Relaxed structures from a DFT study of Ta vacancy in Al3Ta (I4/mmm)

They can include metastable forms and reference structures, such as a clean host or a free molecule. Learned potentials proposed many of the starting structures, and made any amorphous part.

A periodic cell (Al81Ta26), relaxed in r2SCAN:
107
Lattice="-11.5058 0 0 0 11.5058 0 5.7529 -5.7529 -12.7565" pbc="T T T"
Ta -5.748 -5.749 -12.748
Ta -1.922 -5.749 -12.748
Al -3.835 -3.836 -12.685
Al 0.002 -3.836 -12.743
Al 3.834 -3.836 -12.743
Ta -5.748 -1.922 -12.748
Ta -1.922 -1.922 -12.747
Al -3.835 0.001 -12.743
Al -3.835 3.833 -12.743
Al -5.768 -3.836 -10.64
Al -1.902 -3.836 -10.64
Al 1.918 -3.836 -10.643
Al -3.835 -1.903 -10.64
Al 0 -1.911 -10.621
Al 3.836 -1.911 -10.621
Al -5.76 -0.001 -10.621
Al -1.91 -0.001 -10.621
Al 1.918 -0.001 -10.629
Al -3.835 1.917 -10.643
Al -0.001 1.917 -10.629
Al 3.836 1.917 -10.629
Al -5.76 3.835 -10.621
Al -1.91 3.835 -10.621
Al 1.918 3.836 -10.629
Al -3.835 5.737 -10.64
Al 0 5.745 -10.621
Al 3.836 5.745 -10.621
Ta -7.664 -3.836 -8.504
Ta -0.006 -3.836 -8.504
Al -5.671 -2 -8.505
Al -1.999 -2 -8.505
Al 1.918 -1.912 -8.505
Ta -7.663 -0.008 -8.505
Ta -3.835 -0.006 -8.505
Ta -0.007 -0.008 -8.504
Al -5.759 1.917 -8.504
Al -1.911 1.917 -8.504
Al 1.918 1.917 -8.504
Ta -7.663 3.842 -8.504
Ta -3.835 3.841 -8.504
Ta -0.007 3.842 -8.504
Al 1.918 5.746 -8.504
Al -5.671 5.834 -8.505
Al -1.999 5.834 -8.504
Al -7.67 -1.911 -6.388
Al -3.835 -1.903 -6.369
Al 0 -1.911 -6.388
Al -5.76 -0.001 -6.388
Al -1.91 -0.001 -6.388
Al 1.918 -0.001 -6.38
Al -7.669 1.917 -6.38
Al -3.835 1.917 -6.366
Al -0.001 1.917 -6.38
Al -5.76 3.835 -6.388
Al -1.91 3.835 -6.388
Al 1.918 3.836 -6.38
Al -7.67 5.745 -6.388
Al -3.835 5.737 -6.369
Al 0 5.745 -6.388
Al -5.768 7.67 -6.369
Al -1.903 7.67 -6.369
Al 1.918 7.67 -6.366
Ta -5.749 -1.922 -4.261
Ta -1.922 -1.922 -4.261
Al -7.669 -0.002 -4.253
Al -3.835 0.001 -4.266
Al -0.002 -0.002 -4.253
Al -7.669 3.837 -4.253
Al -3.835 3.833 -4.266
Al -0.002 3.837 -4.253
Ta -5.749 5.757 -4.261
Ta -1.922 5.757 -4.261
Al -7.672 7.67 -4.266
Al -3.835 7.67 -4.324
Al 0.002 7.67 -4.266
Ta -9.588 -1.915 -4.246
Ta -9.588 1.917 -4.248
Ta -5.756 1.917 -4.246
Ta -1.915 1.917 -4.246
Ta -9.588 5.749 -4.246
Al -9.588 0.003 -2.125
Al -5.749 0.003 -2.126
Al -1.921 0.003 -2.126
Al -7.674 1.917 -2.125
Al -3.835 1.917 -2.126
Al 0.004 1.917 -2.125
Al -9.588 3.831 -2.125
Al -5.75 3.831 -2.126
Al -1.921 3.832 -2.126
Al -7.674 5.756 -2.126
Al -3.835 5.756 -2.127
Al 0.004 5.756 -2.126
Al -9.588 7.67 -2.126
Al -5.749 7.67 -2.127
Al -1.921 7.67 -2.127
Al -7.674 9.584 -2.126
Al -3.835 9.584 -2.127
Al 0.003 9.584 -2.126
Ta -3.835 -0.003 -0.006
Ta -3.835 3.838 -0.006
Al -5.755 5.751 0.001
Al -1.916 5.751 0.001
Ta -7.667 7.67 -0.006
Ta -3.835 7.67 -0.004
Ta -0.003 7.67 -0.006
Al -5.755 9.59 0.001
Al -1.916 9.59 0.001

A periodic cell (Al81Ta26), relaxed in r2SCAN:
107
Lattice="-11.5058 0 0 0 11.5058 0 5.7529 -5.7529 -12.7565" pbc="T T T"
Ta 1.913 -5.749 -12.753
Al 3.838 3.842 -12.754
Al -3.843 -3.827 -12.694
Al 0.015 -3.832 -12.704
Al 3.836 -3.833 -12.745
Ta -1.911 -1.927 -12.736
Al -3.829 3.835 -12.722
Al -0.001 3.833 -12.735
Ta -5.742 5.76 -12.734
Ta -1.917 5.761 -12.723
Al -1.877 -3.812 -10.66
Al 1.94 -3.825 -10.656
Al -3.849 -1.88 -10.652
Al 0.04 -1.877 -10.669
Al -5.779 -3.823 -10.63
Al 3.824 -1.907 -10.624
Al -5.765 -0.002 -10.631
Al -1.908 -0.011 -10.621
Al 1.933 0.004 -10.636
Al -3.836 1.903 -10.636
Al 0.008 1.907 -10.647
Al 3.834 1.913 -10.636
Al -5.76 3.822 -10.619
Al -1.912 3.82 -10.585
Al 1.923 3.823 -10.626
Al -3.835 5.738 -10.587
Al 0.01 5.736 -10.632
Al 3.823 5.738 -10.611
Al -3.835 -3.716 -8.505
Al -1.727 -2.088 -8.506
Al 1.804 -2.031 -8.506
Al -5.785 -1.918 -8.506
Ta -3.814 -0.044 -8.506
Ta 0.014 -0.021 -8.506
Ta 3.811 -0.018 -8.506
Al -5.767 1.894 -8.506
Al -1.907 1.891 -8.506
Al 1.929 1.899 -8.506
Ta -3.845 3.803 -8.506
Ta 0.029 3.789 -8.506
Ta 3.809 3.834 -8.506
Al -5.763 5.742 -8.505
Al 1.788 5.848 -8.506
Ta -1.864 5.983 -8.506
Ta 3.804 7.654 -8.506
Al -7.682 -1.907 -6.387
Al -3.849 -1.88 -6.36
Al -5.765 -0.002 -6.38
Al -1.908 -0.011 -6.391
Al 1.933 0.004 -6.375
Al -7.672 1.913 -6.375
Al -3.836 1.903 -6.376
Al 0.008 1.907 -6.364
Al -5.76 3.823 -6.393
Al -1.912 3.82 -6.427
Al 1.923 3.823 -6.386
Al -7.683 5.738 -6.4
Al -3.835 5.737 -6.425
Al 0.01 5.737 -6.379
Al -5.779 7.683 -6.381
Al -1.877 7.694 -6.351
Al 1.94 7.681 -6.355
Al 0.04 -1.877 -6.343
Ta -1.911 -1.927 -4.275
Al -3.832 0 -4.252
Al 0.007 0.001 -4.254
Al -7.668 3.841 -4.258
Al -3.829 3.835 -4.29
Al -0.001 3.833 -4.277
Ta -5.742 5.76 -4.277
Ta -1.917 5.761 -4.289
Ta 1.913 5.756 -4.259
Al -7.67 7.673 -4.267
Al -3.843 7.679 -4.318
Al 0.015 7.674 -4.308
Ta -5.756 -1.913 -4.245
Al -7.668 -0.002 -4.238
Ta -9.581 1.917 -4.231
Ta -5.754 1.916 -4.243
Ta -1.915 1.915 -4.25
Ta -9.579 9.595 -4.232
Al -9.585 0.006 -2.108
Al -5.751 0.006 -2.118
Al -1.911 0.007 -2.12
Al -7.668 1.921 -2.122
Al -3.833 1.92 -2.133
Al 0.005 1.92 -2.123
Al -9.592 3.832 -2.126
Al -5.744 3.835 -2.135
Al -1.916 3.837 -2.139
Al -7.664 5.76 -2.135
Al -3.832 5.759 -2.147
Al 0.002 5.759 -2.136
Al -9.585 7.673 -2.122
Al -5.748 7.673 -2.132
Al -1.915 7.674 -2.133
Al -7.669 9.59 -2.115
Al -3.839 9.585 -2.129
Al 0.009 9.588 -2.12
Ta -3.826 3.842 -0.023
Ta -0.003 3.841 -0.01
Al -9.585 5.753 -0.003
Al -5.745 5.754 -0.001
Al -1.915 5.751 -0.017
Ta -7.668 7.668 -0.005
Ta -3.828 7.67 -0.024
Ta -0.001 7.669 -0.012

A periodic cell (Al81Ta26), relaxed in r2SCAN:
107
Lattice="-11.5058 0 0 0 11.5058 0 5.7529 -5.7529 -12.7565" pbc="T T T"
Ta -1.917 -1.924 -12.751
Al -3.849 -3.831 -12.715
Al 0.015 -3.831 -12.713
Al 3.836 -3.843 -12.739
Al -3.829 3.827 -12.714
Al -0.005 3.827 -12.712
Al 3.836 3.841 -12.744
Ta -5.74 5.754 -12.738
Ta -1.917 5.759 -12.714
Ta 1.906 5.755 -12.737
Al -1.917 -3.795 -10.708
Al -3.87 -1.846 -10.718
Al 0.035 -1.847 -10.714
Al -5.767 -3.822 -10.642
Al 1.932 -3.822 -10.641
Al 3.836 -1.916 -10.633
Al -5.775 0.002 -10.635
Al -1.917 -0.046 -10.587
Al 1.941 0.002 -10.635
Al -3.836 1.887 -10.636
Al 0.002 1.887 -10.635
Al 3.836 1.916 -10.633
Al -5.754 3.82 -10.615
Al -1.917 3.8 -10.577
Al 1.921 3.82 -10.615
Al -3.833 5.731 -10.602
Al -0.002 5.731 -10.6
Al 3.836 5.735 -10.605
Al -0.425 -3.259 -8.506
Al -3.377 -3.224 -8.506
Al -5.757 -1.958 -8.505
Al 1.925 -1.954 -8.506
Ta -3.86 -0.065 -8.506
Ta 0.027 -0.061 -8.506
Ta 3.837 -0.021 -8.506
Al -1.917 1.828 -8.506
Al -5.761 1.887 -8.506
Al 1.928 1.888 -8.506
Ta -3.85 3.776 -8.506
Ta 0.016 3.777 -8.506
Ta 3.837 3.836 -8.506
Al -5.661 5.812 -8.506
Al 1.831 5.809 -8.506
Ta -1.921 5.986 -8.506
Ta 3.836 7.648 -8.506
Al -7.67 -1.915 -6.379
Al -5.775 0.002 -6.377
Al -1.917 -0.047 -6.424
Al 1.941 0.002 -6.377
Al -7.67 1.917 -6.379
Al -3.836 1.887 -6.376
Al 0.002 1.887 -6.376
Al -5.754 3.82 -6.397
Al -1.917 3.801 -6.435
Al 1.921 3.82 -6.397
Al -7.67 5.735 -6.407
Al -3.833 5.731 -6.41
Al -0.002 5.731 -6.412
Al -5.767 7.683 -6.369
Al 1.932 7.684 -6.37
Al -3.87 -1.846 -6.293
Al 0.035 -1.847 -6.298
Al -1.917 7.71 -6.303
Ta -1.917 1.908 -4.253
Al -7.67 3.841 -4.268
Al -3.829 3.827 -4.298
Al -0.005 3.827 -4.299
Ta -5.74 5.755 -4.274
Ta -1.917 5.759 -4.298
Ta 1.906 5.755 -4.274
Al -7.67 7.663 -4.273
Al -3.849 7.675 -4.297
Al 0.015 7.675 -4.298
Ta -1.917 9.582 -4.26
Al -7.67 -0.005 -4.237
Al -3.837 0.003 -4.234
Al 0.003 0.003 -4.236
Ta -9.582 1.913 -4.239
Ta -5.758 1.913 -4.239
Ta -9.577 9.588 -4.233
Ta -5.763 9.588 -4.232
Al -9.585 0.003 -2.109
Al -5.755 0.003 -2.108
Al -1.917 0.006 -2.112
Al -7.67 1.92 -2.128
Al -3.834 1.917 -2.129
Al 0 1.917 -2.13
Al -9.596 3.831 -2.142
Al -5.744 3.831 -2.142
Al -1.917 3.829 -2.147
Al -7.67 5.759 -2.143
Al -3.832 5.756 -2.146
Al -0.002 5.756 -2.147
Al -9.587 7.67 -2.126
Al -5.753 7.67 -2.125
Al -1.917 7.673 -2.128
Al -7.67 9.582 -2.109
Al -3.843 9.584 -2.113
Al 0.009 9.584 -2.113
Ta -3.824 3.836 -0.022
Ta -0.01 3.836 -0.023
Al -1.917 5.748 -0.018
Al -9.59 5.755 -0.021
Al -5.75 5.755 -0.019
Ta -7.67 7.66 -0.002
Ta -3.829 7.666 -0.016
Ta -0.005 7.666 -0.016
